Relaxed structures from a DFT study of a Ge dangling bond (backed by three Si) near the interface of SiO2 on relaxed Si0.75Ge0.25(001)

They can include metastable forms and reference structures, such as a clean host or a free molecule. Learned potentials proposed many of the starting structures, and made any amorphous part.

A periodic cell (Ge24H3O72Si112, net moment 1 μB), relaxed in HSE06:
211
Lattice="10.9898 0 0 0 10.9898 0 0.0872 0.6446 30.3031" pbc="T T T"
O 10.611 5.257 0.139
O 10.904 0.365 0.339
O 5.263 9.1 0.445
O 3.498 10.928 0.409
Ge 6.59 1.193 0.557
Ge 1.719 7.327 0.582
Si 4.692 4.713 0.729
Si 0.951 1.528 0.835
Si 6.57 6.261 0.756
Si 9.858 10.188 0.815
Si 9.497 4.368 0.915
Si 5.76 8.226 1.745
Si 2.726 0.395 1.814
Si 5.585 2.902 1.949
Si 2.881 5.705 1.913
Si 0.104 8.498 1.951
Si 8.194 0.208 2.068
Si 10.829 2.969 2.195
Si 8.205 5.66 2.288
Si 4.136 1.61 3.277
Si 1.441 4.334 3.285
Si 4.208 7.108 3.255
Si 9.676 7.152 3.349
Si 6.934 9.666 3.287
Si 1.534 9.828 3.253
Si 9.523 1.556 3.49
Si 6.92 4.149 3.481
Ge 5.496 0.116 4.611
Ge 0.059 0.142 4.677
Si 2.796 2.968 4.673
Ge 5.499 5.645 4.692
Ge 0.049 5.698 4.683
Si 2.855 8.462 4.655
Si 8.325 8.455 4.742
Si 8.273 2.907 4.894
Ge 6.865 1.486 6.141
Ge 1.432 1.581 6.081
Si 4.124 4.296 6.11
Si 9.677 4.318 6.134
Ge 6.938 7.041 6.092
Ge 1.457 7.099 6.075
Si 4.156 9.789 6.089
Si 9.675 9.79 6.125
Si 5.533 8.439 7.448
Si 2.808 0.172 7.458
Si 0.048 2.947 7.474
Si 5.495 2.925 7.474
Si 2.79 5.678 7.469
Si 8.307 5.667 7.489
Si 0.047 8.436 7.484
Si 8.309 11.141 7.492
Si 4.138 1.565 8.829
Si 9.66 1.57 8.816
Si 1.432 4.294 8.817
Si 6.927 4.269 8.809
Si 4.156 7.071 8.799
Si 9.648 7.066 8.828
Si 1.445 9.789 8.824
Si 6.925 9.774 8.813
Si 8.314 2.933 10.18
Si 2.804 2.951 10.183
Ge 11.006 5.642 10.189
Ge 5.519 5.66 10.166
Si 2.817 8.429 10.189
Si 8.279 8.436 10.177
Ge 0.049 11.167 10.201
Ge 5.54 11.164 10.191
Ge 1.454 1.601 11.619
Ge 6.951 1.586 11.611
Si 4.147 4.293 11.574
Si 9.64 4.268 11.599
Ge 1.437 7.028 11.582
Ge 6.91 7.063 11.586
Si 4.17 9.781 11.58
Si 9.628 9.779 11.551
Si 8.28 5.649 12.934
Si 10.971 8.396 12.884
Si 2.861 11.174 12.947
Si 0.042 2.97 13.003
Si 5.549 3.007 12.951
Si 2.787 5.607 12.979
Si 5.5 8.421 12.975
Si 8.332 11.151 12.962
Si 1.378 9.778 14.132
Si 4.255 1.596 14.288
Si 9.657 1.592 14.319
Si 6.876 4.4 14.35
Si 4.079 7.046 14.305
Si 9.653 6.983 14.274
Si 6.971 9.741 14.277
Si 1.44 4.273 14.421
Si 8.288 3.013 15.619
Si 2.638 8.417 15.557
Si 8.339 8.375 15.634
Ge 0.081 11.142 15.617
Ge 5.682 11.175 15.645
Si 2.826 2.827 15.728
Ge 0.058 5.725 15.797
Ge 5.469 5.808 15.779
Ge 3.749 10.148 16.688
Si 2.016 0.825 16.824
Si 10.118 9.345 16.831
Si 7.111 1.582 17
Si 0.869 7.7 16.961
Si 4.197 4.232 17.062
Si 6.896 7.244 17.128
Ge 9.754 4.129 17.162
H 10.764 3.064 17.61
O 8.341 0.971 17.927
O 7.547 6.113 18.088
H 3.941 9.746 18.141
O 3.273 5.062 18.178
O 6.319 8.38 18.175
Si 5.457 2.624 18.252
O 9.725 9.775 18.378
O 1.84 0.688 18.487
O 1.087 7.586 18.611
O 4.334 1.494 18.652
Si 8.73 5.398 18.917
Si 8.833 10.932 19.068
O 0.869 5.102 19.303
Si 2.901 1.506 19.399
O 2.245 2.959 19.388
Si 2.364 4.533 19.409
O 9.748 6.554 19.447
Si 6.458 9.047 19.645
O 6.049 3.143 19.666
Si 0.357 6.594 19.66
O 7.481 10.287 19.676
O 9.712 0.694 20.215
O 8.055 4.709 20.226
O 5.006 9.574 20.161
Si 6.606 4.196 20.733
O 2.966 4.927 20.843
O 6.982 7.977 20.756
O 3.157 1.06 20.917
O 5.532 5.393 20.86
O 3.798 7.381 20.892
O 0.743 6.907 21.19
Si 4.107 5.888 21.416
Si 4.2 8.864 21.381
Si 10.283 11.317 21.69
O 2.885 9.665 21.839
O 0.879 0.504 21.93
O 9.982 9.749 21.892
O 6.768 3.427 22.132
Si 2.458 11.211 22.1
Si 6.737 8.033 22.36
O 5.272 8.699 22.604
Si 0.432 6.649 22.75
O 9.495 1.17 22.812
O 4.029 5.843 23.022
O 6.852 6.546 22.951
O 10.922 5.163 23.147
O 10.125 7.507 23.13
O 7.836 8.929 23.108
Si 9.44 8.94 23.165
O 2.999 0.617 23.567
O 1.749 6.993 23.633
O 5.025 2.211 23.748
Si 6.369 3.079 23.651
Si 9.09 1.849 24.218
O 7.522 2.154 24.265
Si 3.091 6.326 24.251
O 9.92 3.197 24.391
Si 7.039 5.872 24.407
O 6.221 4.475 24.463
Si 10.035 4.785 24.453
Si 3.948 1.393 24.624
O 8.596 5.508 24.555
O 9.849 9.554 24.564
O 2.77 5.04 25.154
O 3.887 7.398 25.159
O 3.046 2.462 25.419
O 9.395 0.927 25.498
O 6.478 6.93 25.505
O 4.643 11.425 25.742
O 10.817 5.195 25.798
Si 10.056 10.495 25.814
O 0.661 10.634 26.018
Si 3.156 3.87 26.181
Si 5.121 7.518 26.206
O 5.219 9.06 26.687
O 4.597 4.078 26.877
Si 4.485 10.462 27.049
O 9.392 9.845 27.139
O 2.903 10.247 27.303
O 2.153 3.872 27.419
Si 10.567 5.125 27.381
Si 1.427 10.846 27.422
O 4.866 6.609 27.518
O 9.074 5.641 27.745
O 1.347 1.415 27.767
O 10.71 3.601 27.956
Si 5.133 5.089 28.014
O 0.663 6.137 28.049
O 6.698 4.715 28.148
Si 1.171 2.929 28.254
O 0.619 10.013 28.547
O 5.051 11.075 28.456
Si 10.051 9.537 28.578
Si 7.943 5.429 28.872
O 10.09 7.986 28.969
Si 0.301 6.973 29.391
O 4.431 4.938 29.465
O 7.378 6.808 29.548
H 7.388 2.373 29.626
O 9.237 10.317 29.728
O 1.542 2.99 29.816
O 8.549 4.476 30.051
Si 5.051 11.199 30.097

A periodic cell (Ge24H3O72Si112, charge -1), relaxed in HSE06:
211
Lattice="10.9898 0 0 0 10.9898 0 0.0872 0.6446 30.3031" pbc="T T T"
O 10.657 5.258 0.175
O 10.895 0.36 0.35
Ge 1.993 7.581 0.385
O 5.324 9.132 0.436
O 3.527 10.96 0.407
Ge 6.608 1.207 0.562
Si 4.653 4.727 0.747
Si 0.947 1.518 0.84
Si 6.549 6.261 0.768
Si 9.877 10.153 0.831
Si 9.518 4.387 0.912
Si 5.739 8.228 1.743
Si 2.726 0.382 1.809
Si 2.787 5.757 1.817
Si 0.172 8.424 1.848
Si 5.577 2.911 1.945
Si 8.201 0.19 2.067
Si 10.828 2.967 2.197
Si 8.206 5.667 2.285
Si 1.459 4.342 3.25
Si 4.162 7.079 3.207
Si 1.51 9.795 3.21
Si 4.132 1.609 3.27
Si 9.697 7.174 3.301
Si 6.927 9.658 3.285
Si 9.521 1.548 3.483
Si 6.919 4.154 3.472
Ge 5.489 0.112 4.603
Ge 0.043 5.693 4.645
Si 2.847 8.453 4.622
Ge 0.063 0.125 4.654
Si 2.786 2.97 4.655
Ge 5.482 5.653 4.663
Si 8.335 8.444 4.72
Si 8.27 2.905 4.883
Ge 1.449 7.092 6.048
Ge 6.861 1.483 6.129
Ge 1.43 1.573 6.06
Si 4.122 4.294 6.09
Si 9.679 4.32 6.112
Ge 6.934 7.037 6.066
Si 4.145 9.777 6.068
Si 9.672 9.787 6.109
Si 2.804 0.164 7.441
Si 2.786 5.676 7.448
Si 5.53 8.435 7.428
Si 0.046 2.942 7.454
Si 5.49 2.924 7.459
Si 8.302 5.663 7.469
Si 0.044 8.43 7.465
Si 8.307 11.137 7.478
Si 4.134 1.559 8.812
Si 9.658 1.569 8.8
Si 1.429 4.29 8.799
Si 6.926 4.267 8.793
Si 4.153 7.068 8.781
Si 9.643 7.062 8.811
Si 1.443 9.783 8.809
Si 6.92 9.77 8.797
Si 2.801 2.948 10.168
Si 8.312 2.931 10.167
Ge 11.004 5.639 10.172
Ge 5.516 5.658 10.15
Si 2.816 8.425 10.176
Si 8.276 8.433 10.163
Ge 0.047 11.164 10.185
Ge 5.537 11.161 10.176
Si 9.627 9.776 11.537
Ge 1.453 1.597 11.606
Ge 6.949 1.583 11.597
Si 4.145 4.29 11.56
Si 9.639 4.266 11.587
Ge 1.435 7.024 11.569
Ge 6.907 7.06 11.574
Si 4.169 9.778 11.568
Si 5.547 3.004 12.938
Si 8.28 5.648 12.925
Si 10.97 8.394 12.872
Si 8.331 11.148 12.95
Si 2.86 11.17 12.938
Si 0.041 2.967 12.991
Si 2.786 5.604 12.967
Si 5.5 8.42 12.966
Si 1.377 9.774 14.125
Si 4.256 1.594 14.279
Si 9.657 1.587 14.307
Si 6.876 4.396 14.338
Si 4.076 7.044 14.295
Si 9.652 6.984 14.266
Si 6.972 9.74 14.27
Si 1.439 4.271 14.41
Si 8.287 3.007 15.608
Si 2.636 8.412 15.553
Si 8.342 8.378 15.63
Ge 0.082 11.139 15.611
Ge 5.686 11.175 15.641
Si 2.824 2.825 15.717
Ge 0.059 5.727 15.789
Ge 5.47 5.808 15.767
Ge 3.75 10.145 16.678
Si 2.017 0.823 16.818
Si 10.12 9.348 16.834
Si 7.117 1.582 17
Si 4.198 4.23 17.046
Si 0.869 7.697 16.965
Ge 9.751 4.128 17.148
Si 6.896 7.245 17.117
H 10.759 3.063 17.604
O 8.34 0.979 17.943
O 7.547 6.115 18.08
H 3.939 9.744 18.132
Si 5.457 2.628 18.24
O 3.277 5.06 18.168
O 6.32 8.38 18.169
O 9.733 9.786 18.383
O 1.847 0.684 18.483
O 4.342 1.488 18.636
O 1.086 7.576 18.617
Si 8.726 5.392 18.905
Si 8.837 10.936 19.079
O 0.871 5.088 19.289
Si 2.913 1.5 19.391
O 2.257 2.953 19.383
Si 2.37 4.528 19.399
O 9.748 6.542 19.442
Si 6.46 9.042 19.64
O 6.026 3.158 19.66
Si 0.357 6.575 19.66
O 7.486 10.28 19.678
O 9.706 0.697 20.235
O 8.046 4.705 20.212
O 5.009 9.572 20.157
Si 6.597 4.203 20.728
O 6.979 7.966 20.746
O 2.97 4.926 20.832
O 3.18 1.057 20.907
O 5.53 5.407 20.863
O 3.786 7.386 20.881
O 0.739 6.862 21.195
Si 4.1 5.895 21.414
Si 4.2 8.863 21.377
Si 10.297 11.343 21.711
O 2.891 9.672 21.838
O 0.899 0.527 21.913
O 10.005 9.778 21.931
O 6.764 3.431 22.122
Si 2.474 11.222 22.097
Si 6.742 8.029 22.353
O 5.273 8.686 22.596
O 9.54 1.222 22.833
Si 0.415 6.626 22.759
O 4.015 5.855 23.017
O 6.877 6.549 22.953
O 10.103 7.497 23.093
O 7.834 8.948 23.079
O 10.902 5.148 23.183
Si 9.438 8.937 23.172
O 3.013 0.629 23.562
Si 6.375 3.091 23.647
O 1.731 6.983 23.635
O 5.039 2.212 23.741
Si 9.106 1.86 24.255
O 7.542 2.185 24.256
Si 3.081 6.327 24.257
Si 7.039 5.88 24.419
O 9.941 3.197 24.501
O 6.211 4.488 24.451
Si 10.041 4.792 24.519
Si 3.963 1.4 24.627
O 8.59 5.499 24.584
O 9.828 9.5 24.594
O 2.777 5.036 25.152
O 3.875 7.406 25.154
O 3.063 2.469 25.419
O 9.349 0.879 25.5
O 6.463 6.948 25.495
O 4.667 11.431 25.732
O 10.83 5.263 25.834
Si 10.032 10.458 25.838
O 0.637 10.633 26.005
Si 3.167 3.875 26.194
Si 5.105 7.526 26.211
O 5.195 9.068 26.685
O 4.613 4.083 26.876
Si 4.478 10.479 27.051
O 9.385 9.8 27.16
O 2.89 10.304 27.271
O 2.165 3.879 27.426
Si 10.589 5.201 27.432
Si 1.403 10.876 27.409
O 4.858 6.608 27.512
O 1.299 1.451 27.72
O 9.082 5.702 27.751
O 10.713 3.658 27.967
Si 5.149 5.093 28.022
O 6.721 4.743 28.125
O 0.694 6.177 28.108
Si 1.157 2.953 28.255
O 5.054 11.091 28.448
O 0.605 10.052 28.535
Si 10.057 9.518 28.61
Si 7.952 5.466 28.875
O 10.135 7.986 29.036
O 4.456 4.929 29.467
Si 0.408 7.021 29.497
H 7.417 2.404 29.644
O 7.352 6.826 29.554
O 9.232 10.324 29.734
O 1.54 2.971 29.812
O 8.567 4.507 30.04
Si 5.072 11.219 30.095

A periodic cell (Ge48H7O144Si224, charge +1), relaxed in HSE06:
423
Lattice="10.9898 10.9898 0 -10.9898 10.9898 0 0.0872 0.6446 30.3031" pbc="T T T"
H -8.266 8.338 0.042
O -0.381 16.266 0.138
O -0.341 5.457 0.242
O -0.086 0.376 0.325
O -0.086 11.323 0.335
O -5.693 9.116 0.436
O 5.255 9.091 0.431
O -7.47 10.938 0.403
O 3.497 10.907 0.404
Ge -4.39 12.19 0.54
Ge 1.71 18.306 0.543
Ge 6.592 12.19 0.55
Si -4.419 6.263 0.743
Si -6.267 15.683 0.703
Si 4.68 15.704 0.719
Si -4.403 17.252 0.741
Si 0.959 1.533 0.815
Ge 1.388 7.005 0.806
Si -1.163 10.193 0.812
Si 9.862 10.19 0.793
Si 0.945 12.503 0.823
Si -1.488 15.36 0.896
Si -1.449 4.428 0.951
Si -5.227 8.23 1.738
Si 5.776 8.231 1.731
Si -8.26 11.388 1.8
Si 2.727 11.385 1.803
Si 5.574 13.894 1.943
Si 2.86 16.692 1.895
Si 0.103 19.486 1.931
Si 2.94 5.631 1.975
Si 0.014 8.528 2.048
Si -5.395 13.885 1.95
Si -2.809 11.209 2.073
Si 8.201 11.205 2.051
Si -0.134 2.982 2.187
Si -0.16 13.958 2.174
Si -2.808 5.661 2.3
Si -2.775 16.649 2.274
Si -6.799 7.113 3.232
Si -9.457 9.828 3.233
Si 1.437 4.314 3.338
Si 4.219 7.14 3.257
Si -4.058 9.664 3.286
Si 6.947 9.673 3.274
Si 1.554 9.832 3.262
Si -6.858 12.602 3.269
Si 4.127 12.603 3.27
Si 1.439 15.32 3.267
Si -1.309 18.146 3.328
Si -1.363 7.132 3.417
Si -1.469 1.576 3.47
Si -1.469 12.559 3.477
Si -4.061 15.145 3.467
Si 6.905 15.133 3.482
Si -8.142 8.466 4.647
Ge -5.495 11.112 4.608
Ge 5.499 11.11 4.598
Ge 0.062 0.153 4.654
Si 2.812 2.954 4.7
Ge 5.507 5.648 4.684
Ge -5.504 5.659 4.68
Ge 0.045 5.697 4.717
Si 2.851 8.46 4.673
Si 8.331 8.455 4.73
Ge 0.052 11.142 4.67
Si 2.788 13.961 4.667
Ge 0.048 16.688 4.667
Si -2.696 8.47 4.78
Si -2.722 2.909 4.89
Si -2.719 13.902 4.892
Ge 1.424 1.575 6.086
Si -1.324 4.309 6.145
Si 4.133 4.306 6.111
Ge -4.074 7.036 6.106
Ge 1.457 7.102 6.095
Si -6.839 9.792 6.078
Si -1.313 9.801 6.127
Si 4.163 9.799 6.083
Si 9.68 9.799 6.105
Ge -4.126 12.48 6.138
Ge 6.863 12.475 6.137
Ge 1.432 12.574 6.077
Si -1.311 15.314 6.123
Si 4.119 15.292 6.097
Ge -4.047 18.039 6.085
Ge 1.453 18.089 6.064
Si 5.533 8.444 7.444
Si 0.046 2.945 7.481
Si -2.689 5.668 7.496
Si 2.797 5.678 7.477
Si -5.472 8.448 7.454
Si 0.042 8.446 7.493
Si -2.68 11.149 7.494
Si 8.313 11.14 7.483
Si -8.18 11.159 7.461
Si 2.809 11.165 7.457
Si -5.49 13.922 7.476
Si 0.044 13.941 7.47
Si 5.492 13.923 7.465
Si -2.682 16.658 7.484
Si 2.788 16.671 7.463
Si 0.045 19.433 7.473
Si -1.335 1.569 8.815
Si 1.433 4.294 8.818
Si -6.843 7.075 8.798
Si -1.347 7.072 8.83
Si 4.159 7.079 8.798
Si -9.547 9.788 8.82
Si -4.065 9.778 8.808
Si 1.448 9.795 8.826
Si 6.929 9.776 8.806
Si -6.854 12.562 8.825
Si -1.332 12.569 8.814
Si 4.136 12.564 8.823
Si -4.057 15.263 8.809
Si 1.432 15.286 8.81
Si 6.923 15.257 8.809
Si -1.344 18.064 8.819
Si -2.68 2.932 10.183
Ge 0.018 5.648 10.187
Si -8.179 8.43 10.193
Si -2.716 8.442 10.181
Si 2.817 8.433 10.192
Ge -5.447 11.174 10.187
Ge 0.05 11.177 10.199
Ge 5.544 11.173 10.182
Si -8.187 13.943 10.188
Si -2.676 13.927 10.187
Si 2.8 13.946 10.183
Ge 0.017 16.639 10.181
Ge -5.467 16.656 10.164
Ge 5.516 16.656 10.162
Si -2.712 19.429 10.177
Ge 0.05 22.16 10.198
Si -1.361 9.787 11.546
Si -1.361 20.773 11.546
Si -1.349 4.271 11.592
Ge 1.438 7.031 11.582
Ge -4.085 7.066 11.584
Si -6.82 9.788 11.569
Si 4.174 9.79 11.57
Ge -9.541 12.594 11.617
Ge -4.04 12.58 11.614
Ge 1.45 12.599 11.618
Ge 6.948 12.577 11.613
Si -6.84 15.29 11.569
Si -1.346 15.265 11.595
Si 4.146 15.289 11.569
Ge 1.433 18.018 11.583
Ge -4.08 18.056 11.585
Si -2.711 5.651 12.93
Si -0.019 8.404 12.88
Si -8.127 11.179 12.94
Si 2.864 11.181 12.939
Si -2.709 16.643 12.935
Si -0.021 19.391 12.883
Si 0.04 2.974 13.003
Si 2.791 5.611 12.98
Si -5.494 8.428 12.97
Si 5.498 8.429 12.971
Si -2.655 11.154 12.963
Si 8.334 11.152 12.962
Si -5.441 14.006 12.953
Si 0.041 13.967 13.006
Si 5.547 14.004 12.951
Si 2.787 16.6 12.98
Si 1.382 9.787 14.123
Si 1.381 20.775 14.124
Si -1.336 6.985 14.263
Si 4.076 7.059 14.301
Si -4.018 9.739 14.27
Si 6.973 9.738 14.272
Si -6.735 12.591 14.284
Si -1.333 12.587 14.321
Si 4.255 12.591 14.286
Si 9.656 12.585 14.318
Si 6.876 15.395 14.348
Si -1.336 17.976 14.27
Si 4.073 18.048 14.3
Si 1.444 4.274 14.417
Si 1.444 15.264 14.422
Si -4.113 15.397 14.352
Si -2.653 8.37 15.627
Si 2.637 8.43 15.553
Ge 0.087 11.144 15.612
Ge -5.309 11.173 15.636
Ge 5.682 11.173 15.637
Si -2.703 14.009 15.626
Si 8.286 14.008 15.621
Si -2.652 19.363 15.633
Si 2.636 19.42 15.556
Ge 0.087 22.134 15.611
Si -8.154 13.826 15.729
Si 2.835 13.824 15.733
Ge 0.054 5.725 15.791
Ge 5.466 5.822 15.782
Ge 0.054 16.715 15.796
Ge 5.463 16.809 15.777
Ge -7.241 10.159 16.687
Ge 3.752 10.156 16.688
Si -0.875 9.345 16.816
Si -8.97 11.826 16.818
Si 2.021 11.822 16.822
Si -0.873 20.338 16.821
Si 0.864 7.702 16.945
Si -3.887 12.572 16.992
Si 7.107 12.572 16.991
Si 0.864 18.693 16.95
Si -4.097 7.247 17.122
Si 6.896 7.25 17.13
Si -6.79 15.234 17.07
Si 4.202 15.233 17.071
Ge -1.235 4.135 17.163
Ge -1.234 15.125 17.17
H -0.225 3.073 17.613
H -0.224 14.061 17.617
O -2.653 11.962 17.914
O 8.342 11.967 17.914
O -3.451 6.114 18.085
H -7.05 9.758 18.14
H 3.943 9.752 18.14
O -3.442 17.109 18.091
O 3.266 5.068 18.181
O -4.67 8.39 18.163
O 6.324 8.39 18.175
O 3.275 16.057 18.187
Si -5.531 13.621 18.252
Si 5.463 13.619 18.251
O -1.274 9.771 18.362
O -1.268 20.769 18.367
O -9.156 11.691 18.479
O 1.839 11.682 18.483
O 1.087 7.6 18.594
O 4.328 12.5 18.647
O 1.09 18.59 18.598
O -6.666 12.503 18.651
Si -2.26 5.41 18.912
Si -2.254 16.401 18.921
Si -2.16 10.931 19.052
Si 8.835 10.94 19.055
O 0.863 5.123 19.313
O 0.87 16.112 19.314
O 2.229 2.97 19.396
Si 2.355 4.545 19.415
O -1.246 6.574 19.435
Si -8.1 12.509 19.396
Si 2.895 12.507 19.395
O 2.229 13.956 19.386
Si 2.36 15.53 19.416
O -1.238 17.561 19.449
Si 0.353 6.619 19.65
Si -4.533 9.051 19.634
Si 6.463 9.058 19.643
O -3.51 10.292 19.669
O 7.484 10.301 19.671
O -4.915 14.122 19.662
O 6.075 14.118 19.664
Si 0.363 17.607 19.657
O -2.926 4.718 20.224
O -5.987 9.573 20.151
O 5.01 9.582 20.159
O -1.268 11.681 20.191
O 9.722 11.694 20.196
O -2.926 15.709 20.229
O -4.01 7.977 20.741
Si -4.373 15.185 20.728
Si 6.619 15.18 20.728
O 2.962 4.94 20.846
O 6.988 7.99 20.755
O -5.457 16.376 20.84
O 5.534 16.368 20.847
O 3.811 7.387 20.9
O -7.845 12.052 20.911
O 3.156 12.06 20.913
O 2.966 15.913 20.852
O 3.807 18.364 20.893
O 0.737 6.961 21.175
O 0.759 17.945 21.18
Si 4.118 5.888 21.411
Si -6.789 8.862 21.373
Si 4.208 8.873 21.382
Si 4.117 16.869 21.415
Si -0.704 11.315 21.666
Si 10.279 11.309 21.67
O -8.105 9.661 21.83
O 2.891 9.672 21.838
O -1.008 9.748 21.874
O -10.117 11.48 21.935
O 0.88 11.492 21.923
O -1.026 20.731 21.853
Si -8.535 11.206 22.091
Si 2.46 11.217 22.092
O -4.216 14.424 22.133
O 6.786 14.418 22.131
Si -4.253 8.031 22.344
Si 6.741 8.039 22.358
O -5.714 8.702 22.596
O 5.282 8.717 22.605
Si 0.453 6.684 22.734
Si 0.472 17.679 22.742
O 9.476 12.133 22.797
O -1.503 12.158 22.78
O -4.145 6.543 22.933
O -4.158 17.537 22.941
O 4.051 5.831 23.019
O 4.052 16.822 23.023
O -0.049 5.19 23.102
O -3.15 8.915 23.094
O 7.848 8.91 23.12
O -0.031 16.192 23.126
O -0.825 7.542 23.172
Si -1.549 8.957 23.158
O -0.815 18.533 23.158
Si -1.539 19.946 23.153
O 1.777 7.003 23.613
O -7.985 11.603 23.556
O 2.996 11.617 23.562
Si 6.382 14.066 23.648
O 1.793 18.007 23.623
O 5.036 13.201 23.743
Si -4.609 14.067 23.651
O -5.963 13.214 23.751
Si 3.11 6.327 24.237
Si 9.098 12.841 24.193
Si -1.89 12.866 24.173
Si 3.121 17.321 24.249
O -1.064 3.206 24.3
O -3.467 13.121 24.255
O 7.529 13.139 24.27
O -1.095 14.236 24.288
Si -0.945 4.789 24.389
Si -3.938 5.872 24.386
Si -0.943 15.812 24.411
Si -3.938 16.872 24.396
O -2.377 5.517 24.515
O -4.729 15.46 24.475
O 6.239 15.462 24.464
O -2.37 16.556 24.531
O -1.131 20.611 24.529
O -1.183 9.615 24.551
Si -7.04 12.382 24.612
Si 3.952 12.388 24.613
O 2.773 5.048 25.147
O 3.9 7.4 25.151
O 2.781 16.044 25.161
O 3.925 18.382 25.164
O -7.949 13.448 25.406
O 3.061 13.461 25.415
O -4.474 6.93 25.498
O -1.507 12.004 25.474
O 9.442 11.967 25.499
O -4.5 17.921 25.505
O -6.349 11.423 25.733
O 4.637 11.423 25.735
O -0.17 5.161 25.755
Si -0.917 10.555 25.785
O -0.166 16.166 25.777
Si -0.91 21.519 25.798
O 0.683 10.605 26.003
O 0.686 21.632 26.011
Si 3.153 3.868 26.162
Si -5.827 7.518 26.203
Si 5.132 7.519 26.197
Si 3.171 14.868 26.178
O -5.731 9.061 26.681
O 5.23 9.059 26.686
O -6.399 15.063 26.867
O 4.615 15.077 26.874
Si -6.488 10.453 27.035
Si 4.494 10.46 27.039
O -1.611 9.959 27.124
O -1.583 20.855 27.114
Si -0.447 5.046 27.323
O -8.065 10.206 27.298
O 2.915 10.232 27.316
O 2.141 3.867 27.396
Si -9.535 10.821 27.415
Si 1.441 10.839 27.407
O 2.172 14.857 27.421
Si -0.424 16.103 27.357
O 4.866 6.609 27.51
O 4.926 17.603 27.525
O -1.921 5.605 27.703
O 1.35 12.398 27.742
O -1.918 16.617 27.72
O -9.577 12.378 27.787
O -0.292 3.53 27.899
O -0.274 14.581 27.936
O 0.64 6.04 28.042
Si -5.858 16.077 27.996
Si 5.148 16.076 28.02
O 0.657 17.112 28.035
O -4.297 15.7 28.145
Si 1.179 2.903 28.229
Si 1.177 13.912 28.234
O 6.705 15.673 28.209
O -5.929 11.079 28.443
O 5.059 11.079 28.448
Si -0.945 9.577 28.532
O 0.623 10.014 28.542
O 0.629 20.989 28.535
Si -0.933 20.525 28.552
O -0.918 7.991 28.799
Si -3.023 5.424 28.868
Si -3.045 16.417 28.852
O -0.907 18.971 28.935
Si 0.25 6.992 29.263
Si 0.296 17.962 29.368
O -3.573 6.805 29.549
O -6.567 15.928 29.45
O 4.416 15.934 29.457
O -3.608 17.798 29.531
H -3.573 13.379 29.626
H 7.386 13.39 29.624
O -1.753 10.268 29.737
O 9.247 10.317 29.706
O 1.517 3.018 29.798
O 1.534 13.955 29.801
O -2.308 4.522 30.03
O -2.434 15.468 30.033
Si -5.923 11.207 30.08
Si 5.055 11.199 30.086
